Relaxed structures from a DFT study of H on O's site in a stack of orthorhombic Hf0.5Zr0.5O2 between W(001) electrodes with 6.0 more O per nm²

They can include metastable forms and reference structures, such as a clean host or a free molecule. Learned potentials proposed many of the starting structures, and made any amorphous part.

A periodic cell (HHf30O135W78Zr30), relaxed in r2SCAN:
274
Lattice="11.3919 0 0 0.3881 11.6729 0 0.3466 0.543 26.3883" pbc="T T T"
W 9.301 4.996 0.015
W 6.72 6.92 0.043
W 4.092 8.771 0.05
W 8.509 9.497 0.039
W 9.949 0.459 0.141
W 2.988 1.568 0.111
W 0.449 3.245 0.082
W 2.312 5.97 0.079
W 7.053 4.623 1.536
W 7.739 0.128 1.586
W 0.749 0.98 1.579
W 5.195 2.029 1.571
W 9.575 2.744 1.595
W 2.639 3.792 1.587
W 11.43 5.468 1.601
W 4.481 6.516 1.579
W 8.921 7.259 1.571
W 1.919 8.249 1.562
W 6.303 9.186 1.555
W 10.703 9.923 1.576
W 3.758 10.999 1.585
W 6.692 6.896 3.15
W 9.953 0.564 3.214
W 2.995 1.517 3.191
W 7.391 2.384 3.183
W 0.412 3.259 3.198
W 4.841 4.213 3.154
W 9.235 5.054 3.168
W 2.26 5.99 3.182
W 11.088 7.755 3.172
W 4.117 8.713 3.169
W 8.522 9.565 3.176
W 1.533 10.469 3.174
W 5.945 11.399 3.171
W 4.47 6.45 4.649
W 0.78 1.047 4.719
W 5.202 1.95 4.729
W 9.595 2.823 4.723
W 2.625 3.74 4.68
W 7.029 4.628 4.692
W 11.433 5.519 4.717
W 8.878 7.327 4.694
W 1.898 8.231 4.669
W 6.314 9.137 4.697
W 10.717 10.031 4.712
W 3.752 10.937 4.688
W 7.749 0.142 4.756
W 3.024 1.462 6.316
W 7.366 2.367 6.349
W 0.431 3.325 6.346
W 4.819 4.204 6.31
W 9.212 5.076 6.276
W 2.253 5.986 6.289
W 6.66 6.875 6.264
W 11.067 7.792 6.283
W 4.087 8.684 6.304
W 8.572 9.62 6.322
W 1.552 10.444 6.282
W 5.921 11.309 6.343
W 9.956 0.678 6.357
W 4.45 6.487 7.634
W 2.638 3.715 7.687
W 0.85 0.957 7.818
W 8.784 7.257 7.808
W 1.745 8.088 7.773
W 6.383 9.103 7.781
W 10.804 10.176 7.811
W 3.605 10.87 7.805
W 5.343 1.873 7.913
W 9.578 2.998 7.865
W 7.069 4.67 7.873
W 11.329 5.713 7.925
W 8.21 11.812 8.032
H 7.503 10.231 8.949
O 6.287 0.878 9.314
O 9.869 6.365 9.273
O 8.329 3.794 9.353
O 11.789 11.374 9.398
O 1.671 1.854 9.513
O 2.719 4.272 9.518
O 4.15 6.644 9.54
O 5.428 9.09 9.524
O 10.396 9.08 9.522
O 7.808 7.802 9.562
O 6.306 5.224 9.744
O 10.612 2.837 9.772
O 1.719 8.211 9.804
O 3.395 10.532 9.77
O 8.717 0.495 9.926
O 4.808 2.82 9.895
O 0.584 5.507 9.914
Zr 8.125 5.839 10.435
Zr 11.33 7.387 10.543
Zr 3.638 8.438 10.474
Zr 1.045 3.629 10.59
Zr 4.416 4.844 10.58
Zr 2.132 11.858 10.635
Zr 8.905 2.382 10.842
Zr 10.325 10.715 10.786
Zr 6.926 9.051 10.912
Zr 5.265 1.269 11.068
O 6.281 11.049 11.829
O 7.127 1.823 11.893
O 8.262 4.279 11.912
O 9.782 6.485 11.869
O 3.702 6.621 11.919
O 3.448 0.465 12.046
O 1.268 1.905 12.018
O 2.875 4.07 11.966
O 5.189 8.724 11.982
O 10.786 8.965 11.977
O 0.689 11.164 11.952
O 7.292 7.285 12.125
O 8.44 9.766 12.129
O 2.832 9.538 12.26
O 9.355 0.302 12.446
O 5.625 5.001 12.409
O 1.128 7.299 12.437
O 10.073 2.686 12.521
O 0.463 4.622 12.466
O 4.904 2.433 12.738
Hf 2.154 5.715 13.149
Hf 4.564 10.383 13.135
Hf 6.656 3.464 13.245
Hf 9.965 4.682 13.184
Hf 5.37 6.93 13.17
Hf 9.192 8.037 13.159
Hf 1.032 9.283 13.212
Hf 7.87 11.653 13.166
Hf 11.129 1.086 13.292
Hf 2.927 2.376 13.258
O 7.292 1.678 14.424
O 9.686 6.362 14.432
O 5.179 8.698 14.431
O 6.105 11.182 14.376
O 2.785 4.003 14.534
O 8.178 4.212 14.465
O 3.681 6.496 14.464
O 10.604 8.814 14.475
O 0.699 11.001 14.457
O 1.25 1.837 14.55
O 7.883 8.111 14.8
O 3.397 10.456 14.832
O 6.125 6.075 14.925
O 8.563 10.713 14.858
O 9.993 1.105 15.047
O 3.683 1.366 14.956
O 10.607 3.767 14.994
O 1.029 5.766 14.969
O 1.666 8.395 14.972
O 5.573 3.476 15.072
Zr 5.564 1.43 15.72
Zr 7.988 6.091 15.732
Zr 6.84 9.63 15.704
Zr 8.905 2.66 15.759
Zr 1.07 3.769 15.815
Zr 4.407 4.976 15.801
Zr 11.358 7.283 15.77
Zr 3.539 8.396 15.753
Zr 10.42 10.739 15.764
Zr 2.4 11.954 15.813
O 7.368 1.913 17.006
O 8.259 4.431 17.014
O 9.78 6.606 17.005
O 5.324 8.937 17
O 10.727 9.081 17.017
O 0.827 11.277 17.008
O 6.229 11.414 16.961
O 1.38 2.101 17.097
O 2.894 4.279 17.118
O 3.799 6.769 17.054
O 2.873 9.486 17.426
O 8.069 9.719 17.415
O 3.175 0.378 17.542
O 4.916 2.413 17.502
O 10.082 2.724 17.517
O 0.435 4.798 17.531
O 5.614 5.062 17.52
O 7.339 7.133 17.455
O 1.137 7.368 17.524
O 9.799 11.759 17.519
Hf 7.9 11.724 18.246
Hf 11.148 1.153 18.298
Hf 6.649 3.472 18.264
Hf 9.931 4.734 18.292
Hf 5.476 7.05 18.321
Hf 9.068 8.149 18.273
Hf 1.002 9.402 18.259
Hf 4.619 10.462 18.283
Hf 3.048 2.408 18.361
Hf 2.153 5.809 18.381
O 7.262 1.716 19.545
O 10.588 8.881 19.539
O 0.693 11.046 19.513
O 6.137 11.185 19.518
O 8.169 4.192 19.556
O 9.641 6.4 19.557
O 3.692 6.481 19.635
O 5.143 8.709 19.553
O 1.253 1.829 19.653
O 2.695 4.011 19.696
O 9.968 1.166 20.004
O 3.732 1.404 20.048
O 5.453 3.487 19.951
O 10.64 3.796 19.997
O 6.138 6.105 20.032
O 7.885 8.163 19.985
O 1.673 8.431 19.954
O 3.425 10.466 20.001
O 8.562 10.775 19.971
O 0.984 5.81 20.098
Zr 5.613 1.431 20.804
Zr 8.935 2.694 20.847
Zr 11.324 7.381 20.825
Zr 10.405 10.803 20.776
Zr 4.436 4.936 20.926
Zr 7.963 6.15 20.875
Zr 3.478 8.462 20.873
Zr 6.886 9.693 20.888
Zr 2.445 11.986 20.868
Zr 1.003 3.783 21.012
O 0.84 11.252 22.037
O 8.283 4.48 22.135
O 9.827 6.667 22.148
O 5.322 9.009 22.136
O 10.712 9.189 22.116
O 6.261 11.489 22.093
O 7.426 1.981 22.19
O 3.784 6.831 22.244
O 1.442 2.097 22.31
O 2.922 4.331 22.346
O 4.993 2.619 22.387
O 10.344 2.923 22.403
O 1.248 7.601 22.429
O 5.769 5.179 22.491
O 2.876 9.58 22.539
O 8.169 9.857 22.527
O 9.831 12.01 22.459
O 0.492 5.024 22.64
O 7.381 7.313 22.551
O 3.673 12.12 22.582
Hf 11.119 1.174 23.233
Hf 0.974 9.573 23.334
Hf 3.265 2.397 23.398
Hf 6.671 3.547 23.396
Hf 9.944 4.836 23.376
Hf 2.15 6.068 23.358
Hf 5.538 7.112 23.378
Hf 9.149 8.243 23.444
Hf 4.634 10.496 23.442
Hf 7.928 11.811 23.412
O 9.338 6.397 24.638
O 10.837 8.787 24.609
O 6.275 11.05 24.599
O 0.949 11.322 24.566
O 5.144 3.803 24.722
O 8.296 3.899 24.683
O 5.02 8.633 24.667
O 3.653 5.963 24.834
O 4.134 1.306 24.932
O 6.978 1.692 24.852
O 10.268 1.838 24.871
O 9.131 11.075 24.868
O 2.083 2.997 25.01
O 6.334 6.233 25.027
O 1.462 7.254 25.003
O 11.023 4.565 25.097
O 7.974 8.653 25.077
O 3.264 10.319 25.058
W 5.188 4.886 26.289
W 6.248 12.069 26.299
W 7.75 2.928 26.372
W 11.563 8.208 26.386
W 1.885 10.936 26.383

A periodic cell (HHf30O135W78Zr30), relaxed in r2SCAN:
274
Lattice="11.3919 0 0 0.3881 11.6729 0 0.3466 0.543 26.3883" pbc="T T T"
W 9.306 4.97 0.011
W 6.722 6.89 0.04
W 11.209 7.628 -0.001
W 4.091 8.753 0.047
W 8.512 9.473 0.033
W 9.952 0.428 0.139
W 2.989 1.534 0.111
W 0.454 3.219 0.084
W 2.314 5.939 0.075
W 7.059 4.596 1.538
W 6.306 9.164 1.546
W 7.748 0.102 1.587
W 0.754 0.958 1.584
W 5.201 2.005 1.568
W 9.582 2.716 1.598
W 2.644 3.767 1.583
W 11.431 5.436 1.602
W 4.483 6.49 1.569
W 8.924 7.231 1.571
W 1.916 8.224 1.556
W 10.709 9.894 1.572
W 3.761 10.976 1.582
W 6.695 6.862 3.143
W 9.958 0.533 3.216
W 3.002 1.489 3.197
W 7.402 2.356 3.178
W 0.416 3.229 3.203
W 4.85 4.185 3.15
W 9.238 5.02 3.169
W 2.263 5.965 3.176
W 11.09 7.726 3.17
W 4.12 8.684 3.162
W 8.529 9.535 3.165
W 1.538 10.445 3.176
W 5.954 11.373 3.161
W 4.476 6.412 4.635
W 0.789 1.015 4.728
W 5.215 1.921 4.733
W 9.601 2.793 4.732
W 2.634 3.71 4.668
W 7.038 4.593 4.697
W 11.438 5.492 4.714
W 8.879 7.296 4.687
W 1.905 8.207 4.669
W 6.318 9.102 4.675
W 10.73 10 4.709
W 3.76 10.91 4.678
W 7.761 0.111 4.76
W 3.029 1.431 6.338
W 4.833 4.169 6.301
W 9.218 5.037 6.284
W 2.258 5.96 6.277
W 6.652 6.832 6.259
W 11.069 7.755 6.275
W 4.095 8.644 6.293
W 8.573 9.56 6.302
W 1.579 10.444 6.303
W 5.951 11.283 6.31
W 9.93 0.632 6.358
W 7.384 2.35 6.352
W 0.442 3.289 6.353
W 4.439 6.434 7.633
W 2.67 3.723 7.66
W 3.752 10.805 7.743
W 0.749 0.969 7.809
W 8.762 7.23 7.801
W 1.723 8.066 7.788
W 6.408 9.108 7.763
W 10.771 10.1 7.802
W 5.394 1.832 7.925
W 9.649 2.987 7.909
W 7.085 4.64 7.882
W 11.318 5.718 7.928
W 8.156 11.527 8.131
O 6.189 0.676 9.329
O 8.372 3.816 9.341
O 9.868 6.36 9.281
O 11.785 11.379 9.377
O 1.67 1.726 9.516
O 2.759 4.193 9.518
O 4.202 6.67 9.541
O 7.796 7.844 9.54
O 10.484 9.037 9.49
O 5.493 9.238 9.506
H 8.244 10.319 9.623
O 3.358 10.608 9.689
O 8.779 0.806 9.757
O 10.641 2.897 9.826
O 6.324 5.212 9.75
O 1.749 8.215 9.806
O 4.905 2.822 9.868
O 0.624 5.51 9.915
Zr 8.128 5.867 10.441
Zr 3.668 8.493 10.421
Zr 11.339 7.39 10.547
Zr 1.063 3.621 10.581
Zr 4.429 4.855 10.578
Zr 10.179 10.785 10.597
Zr 2.113 11.818 10.756
Zr 8.922 2.438 10.93
Zr 6.976 9.098 10.936
Zr 5.258 1.28 11.072
O 7.101 1.875 11.883
O 8.263 4.319 11.927
O 9.788 6.49 11.875
O 3.687 6.653 11.903
O 10.709 8.997 11.935
O 6.275 11.084 11.864
O 0.601 11.172 11.949
O 1.257 1.904 12.027
O 2.882 4.089 11.968
O 5.179 8.754 11.953
O 3.443 0.492 12.061
O 7.29 7.293 12.109
O 2.795 9.636 12.186
O 9.278 0.388 12.31
O 8.342 9.763 12.336
O 5.609 5.024 12.402
O 1.109 7.339 12.436
O 0.469 4.636 12.459
O 10.074 2.723 12.612
O 4.888 2.454 12.757
Hf 2.148 5.743 13.137
Hf 4.565 10.397 13.137
Hf 9.977 4.721 13.203
Hf 5.356 6.959 13.152
Hf 9.192 8.048 13.166
Hf 0.969 9.319 13.164
Hf 7.859 11.684 13.195
Hf 11.098 1.081 13.289
Hf 2.917 2.406 13.273
Hf 6.636 3.494 13.257
O 7.278 1.718 14.43
O 5.167 8.722 14.412
O 6.082 11.216 14.396
O 1.222 1.857 14.546
O 2.774 4.035 14.533
O 8.167 4.243 14.471
O 9.686 6.386 14.45
O 3.673 6.523 14.45
O 10.596 8.847 14.467
O 0.686 11.021 14.455
O 7.883 8.129 14.834
O 3.389 10.482 14.823
O 6.116 6.1 14.911
O 1.656 8.428 14.94
O 8.545 10.772 14.911
O 9.96 1.116 15.025
O 3.662 1.404 14.976
O 10.593 3.812 15.035
O 1.021 5.792 14.959
O 5.559 3.5 15.083
Zr 5.553 1.45 15.728
Zr 7.976 6.114 15.737
Zr 3.516 8.421 15.738
Zr 6.837 9.652 15.709
Zr 8.894 2.689 15.757
Zr 1.064 3.79 15.819
Zr 4.398 5.008 15.796
Zr 11.357 7.311 15.763
Zr 10.412 10.759 15.777
Zr 2.386 11.975 15.809
O 7.362 1.931 17.007
O 8.251 4.448 17.02
O 9.781 6.622 17.009
O 3.792 6.79 17.044
O 5.315 8.954 16.99
O 10.723 9.097 17.017
O 0.818 11.3 17.009
O 6.219 11.435 16.972
O 1.372 2.12 17.097
O 2.891 4.297 17.115
O 2.865 9.506 17.419
O 8.057 9.733 17.431
O 3.165 0.394 17.542
O 4.915 2.426 17.514
O 10.072 2.737 17.522
O 0.436 4.813 17.54
O 5.606 5.08 17.517
O 7.336 7.143 17.469
O 1.14 7.387 17.513
O 9.798 11.775 17.531
Hf 7.895 11.74 18.248
Hf 11.142 1.173 18.304
Hf 6.645 3.491 18.264
Hf 9.928 4.75 18.291
Hf 5.467 7.066 18.316
Hf 9.064 8.161 18.276
Hf 0.999 9.419 18.26
Hf 4.615 10.479 18.277
Hf 3.044 2.422 18.359
Hf 2.15 5.827 18.378
O 7.265 1.732 19.546
O 5.146 8.726 19.549
O 10.588 8.895 19.539
O 0.695 11.061 19.515
O 6.133 11.201 19.52
O 8.165 4.211 19.559
O 9.644 6.412 19.56
O 3.691 6.498 19.627
O 1.251 1.847 19.655
O 2.699 4.027 19.693
O 9.971 1.178 20.015
O 3.729 1.418 20.048
O 5.456 3.5 19.957
O 10.638 3.81 20
O 6.133 6.122 20.033
O 7.89 8.173 19.996
O 1.673 8.442 19.95
O 3.423 10.477 19.999
O 8.559 10.792 19.976
O 0.988 5.823 20.1
Zr 5.614 1.439 20.801
Zr 8.931 2.709 20.846
Zr 11.322 7.391 20.823
Zr 10.403 10.814 20.776
Zr 4.434 4.95 20.919
Zr 7.961 6.158 20.874
Zr 3.481 8.473 20.869
Zr 6.883 9.704 20.884
Zr 2.445 11.999 20.866
Zr 1.008 3.788 21.006
O 0.842 11.261 22.04
O 8.285 4.486 22.139
O 9.83 6.672 22.149
O 5.323 9.013 22.133
O 10.712 9.197 22.116
O 6.265 11.495 22.093
O 7.432 1.986 22.192
O 3.787 6.835 22.236
O 1.446 2.104 22.309
O 2.926 4.331 22.343
O 5 2.611 22.391
O 10.343 2.923 22.408
O 1.248 7.608 22.431
O 5.767 5.175 22.488
O 2.876 9.584 22.536
O 8.168 9.854 22.524
O 9.836 12.005 22.467
O 0.494 5.025 22.639
O 7.384 7.307 22.559
O 3.673 12.121 22.579
Hf 11.12 1.181 23.237
Hf 0.974 9.579 23.327
Hf 3.273 2.397 23.4
Hf 6.669 3.548 23.396
Hf 9.95 4.836 23.373
Hf 2.151 6.069 23.351
Hf 5.539 7.107 23.376
Hf 9.15 8.243 23.443
Hf 4.634 10.499 23.442
Hf 7.932 11.808 23.408
O 9.351 6.387 24.642
O 10.848 8.777 24.61
O 6.282 11.034 24.595
O 0.952 11.321 24.576
O 5.125 3.784 24.712
O 8.293 3.894 24.69
O 5.022 8.623 24.664
O 3.653 5.954 24.825
O 4.14 1.283 24.928
O 6.982 1.677 24.854
O 10.24 1.814 24.873
O 9.126 11.048 24.863
O 2.078 2.966 25.013
O 6.335 6.21 25.02
O 1.448 7.212 25.007
O 11.024 4.536 25.096
O 7.974 8.632 25.077
O 3.264 10.304 25.056
W 5.192 4.861 26.286
W 6.258 12.05 26.293
W 7.759 2.909 26.372
W 1.896 10.935 26.385

A periodic cell (HHf30O135W78Zr30), relaxed in r2SCAN:
274
Lattice="11.3919 0 0 0.3881 11.6729 0 0.3466 0.543 26.3883" pbc="T T T"
W 9.306 5.003 0.02
W 11.224 7.669 -0.001
W 8.515 9.501 0.04
W 9.952 0.464 0.14
W 2.994 1.576 0.112
W 0.456 3.252 0.083
W 2.321 5.98 0.079
W 6.728 6.928 0.051
W 4.108 8.785 0.056
W 7.057 4.629 1.547
W 7.741 0.135 1.588
W 0.754 0.987 1.573
W 5.193 2.038 1.579
W 9.574 2.75 1.6
W 2.642 3.807 1.584
W 11.433 5.477 1.604
W 4.489 6.53 1.588
W 8.928 7.264 1.58
W 1.931 8.264 1.563
W 6.311 9.194 1.566
W 10.711 9.93 1.576
W 3.768 11.011 1.602
W 9.956 0.566 3.21
W 2.996 1.528 3.191
W 7.39 2.386 3.194
W 0.406 3.268 3.194
W 4.845 4.221 3.162
W 9.234 5.057 3.177
W 2.267 6.005 3.182
W 6.699 6.905 3.163
W 11.1 7.76 3.173
W 4.13 8.727 3.181
W 8.531 9.571 3.179
W 1.548 10.477 3.173
W 5.953 11.407 3.182
W 0.775 1.054 4.707
W 5.199 1.962 4.742
W 9.578 2.822 4.741
W 2.613 3.763 4.664
W 7.024 4.626 4.713
W 11.429 5.523 4.717
W 4.48 6.468 4.66
W 8.887 7.331 4.704
W 1.918 8.25 4.67
W 6.327 9.155 4.715
W 10.736 10.024 4.705
W 3.771 10.952 4.73
W 7.757 0.149 4.753
W 9.958 0.648 6.332
W 2.979 1.521 6.283
W 0.402 3.329 6.342
W 4.818 4.207 6.31
W 9.201 5.069 6.288
W 2.251 6.007 6.286
W 6.67 6.891 6.279
W 11.094 7.78 6.288
W 4.107 8.698 6.328
W 8.593 9.613 6.313
W 1.577 10.465 6.283
W 7.33 2.337 6.406
W 5.972 11.354 6.372
W 4.452 6.487 7.64
W 2.627 3.792 7.67
W 0.833 0.955 7.817
W 8.8 7.257 7.811
W 1.8 8.127 7.767
W 6.407 9.133 7.809
W 10.849 10.147 7.797
W 4.979 1.802 7.937
W 9.533 2.985 7.893
W 7.077 4.678 7.888
W 11.341 5.67 7.909
W 3.666 10.997 7.939
W 8.36 11.804 7.962
H 7.482 10.301 8.979
O 9.881 6.355 9.281
O 4.099 0.613 9.405
O 8.317 3.833 9.357
O 11.769 11.411 9.364
O 1.539 1.879 9.493
O 2.807 4.135 9.55
O 4.143 6.589 9.548
O 5.395 9.126 9.533
O 10.447 9.061 9.497
O 7.826 7.838 9.554
O 6.337 5.335 9.737
O 3.059 10.229 9.726
O 10.56 2.857 9.787
O 1.728 8.025 9.778
O 8.582 0.553 9.869
O 5.228 2.883 9.876
O 0.614 5.476 9.88
Zr 8.145 5.858 10.447
Zr 11.327 7.369 10.544
Zr 3.629 8.367 10.503
Zr 1.053 3.624 10.595
Zr 4.482 4.799 10.576
Zr 2.243 11.875 10.559
Zr 10.34 10.739 10.713
Zr 8.897 2.401 10.891
Zr 6.923 9.061 10.909
Zr 5.169 1.238 11.065
O 6.286 11.072 11.767
O 7.109 1.797 11.882
O 8.266 4.272 11.912
O 9.789 6.483 11.881
O 3.716 6.611 11.944
O 10.768 8.988 11.943
O 0.735 11.162 11.89
O 1.283 1.922 12.015
O 2.875 4.085 11.978
O 5.21 8.716 11.994
O 3.417 0.418 12.127
O 7.304 7.278 12.118
O 8.411 9.767 12.158
O 2.851 9.461 12.318
O 9.359 0.325 12.355
O 5.646 4.996 12.41
O 1.108 7.295 12.43
O 0.458 4.63 12.471
O 10.078 2.689 12.556
O 4.854 2.44 12.682
Hf 7.87 11.656 13.133
Hf 11.154 1.059 13.248
Hf 6.647 3.437 13.231
Hf 9.969 4.684 13.197
Hf 2.154 5.72 13.151
Hf 5.38 6.925 13.18
Hf 9.185 8.043 13.155
Hf 1.019 9.29 13.185
Hf 4.55 10.359 13.154
Hf 2.899 2.391 13.275
O 6.113 11.172 14.344
O 7.277 1.67 14.415
O 9.678 6.364 14.437
O 5.176 8.683 14.447
O 0.698 10.999 14.429
O 2.766 4.006 14.547
O 8.163 4.199 14.458
O 3.679 6.487 14.476
O 10.599 8.818 14.46
O 1.231 1.833 14.55
O 7.876 8.108 14.798
O 8.564 10.718 14.843
O 6.122 6.068 14.937
O 3.411 10.453 14.864
O 9.983 1.097 15.003
O 3.678 1.373 14.963
O 5.547 3.465 15.04
O 10.593 3.784 15.016
O 1.021 5.769 14.975
O 1.658 8.402 14.965
Zr 5.559 1.427 15.719
Zr 8.907 2.645 15.746
Zr 7.986 6.082 15.734
Zr 6.838 9.628 15.694
Zr 10.414 10.742 15.745
Zr 1.057 3.773 15.827
Zr 4.404 4.97 15.805
Zr 11.353 7.291 15.761
Zr 3.525 8.389 15.755
Zr 2.4 11.957 15.814
O 6.224 11.41 16.95
O 7.362 1.912 16.998
O 8.255 4.425 17.012
O 9.78 6.602 17.006
O 5.324 8.932 17.003
O 10.719 9.082 17.008
O 0.823 11.276 16.995
O 1.38 2.099 17.097
O 2.89 4.279 17.125
O 3.795 6.765 17.063
O 2.87 9.478 17.438
O 8.065 9.717 17.409
O 3.171 0.377 17.547
O 4.914 2.415 17.496
O 10.083 2.72 17.509
O 0.435 4.794 17.545
O 5.613 5.057 17.519
O 7.339 7.127 17.458
O 1.132 7.367 17.521
O 9.793 11.764 17.501
Hf 7.897 11.721 18.238
Hf 11.146 1.15 18.293
Hf 6.65 3.469 18.263
Hf 9.925 4.731 18.29
Hf 5.474 7.049 18.32
Hf 9.064 8.147 18.269
Hf 0.994 9.398 18.253
Hf 4.614 10.456 18.281
Hf 3.045 2.409 18.363
Hf 2.151 5.811 18.384
O 7.259 1.713 19.541
O 10.584 8.879 19.535
O 0.689 11.044 19.505
O 6.134 11.184 19.513
O 8.167 4.189 19.555
O 9.638 6.397 19.558
O 3.69 6.481 19.64
O 5.142 8.707 19.556
O 1.25 1.827 19.65
O 2.694 4.01 19.701
O 9.964 1.162 19.997
O 5.452 3.485 19.953
O 10.636 3.792 19.995
O 6.136 6.102 20.033
O 7.883 8.162 19.986
O 1.668 8.43 19.953
O 3.425 10.463 20.006
O 8.56 10.773 19.964
O 3.73 1.405 20.05
O 0.982 5.809 20.103
Zr 5.611 1.431 20.804
Zr 8.934 2.69 20.846
Zr 11.318 7.379 20.823
Zr 10.402 10.8 20.771
Zr 4.435 4.935 20.928
Zr 7.96 6.15 20.878
Zr 3.474 8.459 20.874
Zr 6.88 9.691 20.884
Zr 2.443 11.985 20.865
Zr 0.998 3.783 21.011
O 0.837 11.246 22.031
O 8.281 4.478 22.136
O 5.321 9.004 22.137
O 10.705 9.186 22.115
O 6.256 11.486 22.092
O 7.423 1.977 22.189
O 9.825 6.664 22.15
O 3.781 6.828 22.246
O 1.436 2.094 22.307
O 2.921 4.328 22.35
O 4.99 2.617 22.393
O 10.34 2.919 22.403
O 1.243 7.596 22.429
O 5.767 5.178 22.494
O 2.874 9.573 22.547
O 8.164 9.856 22.526
O 9.828 12.006 22.454
O 0.49 5.018 22.644
O 7.378 7.309 22.555
O 3.667 12.117 22.582
Hf 11.116 1.169 23.229
Hf 0.969 9.567 23.331
Hf 3.257 2.394 23.393
Hf 6.672 3.546 23.395
Hf 9.942 4.834 23.379
Hf 2.149 6.066 23.36
Hf 5.533 7.111 23.385
Hf 9.144 8.242 23.444
Hf 4.633 10.494 23.441
Hf 7.924 11.808 23.411
O 9.334 6.396 24.642
O 10.835 8.784 24.611
O 6.27 11.056 24.602
O 0.951 11.316 24.561
O 5.167 3.814 24.735
O 8.298 3.894 24.683
O 5.021 8.639 24.671
O 3.659 5.974 24.831
O 4.134 1.319 24.932
O 6.978 1.69 24.859
O 10.277 1.84 24.871
O 9.128 11.076 24.867
O 2.085 3.007 25.009
O 6.338 6.244 25.036
O 1.466 7.262 25.004
O 11.022 4.573 25.101
O 7.976 8.658 25.082
O 3.275 10.334 25.065
W 5.194 4.896 26.297
W 6.259 12.079 26.302
W 7.754 2.937 26.378
W 1.892 10.94 26.381
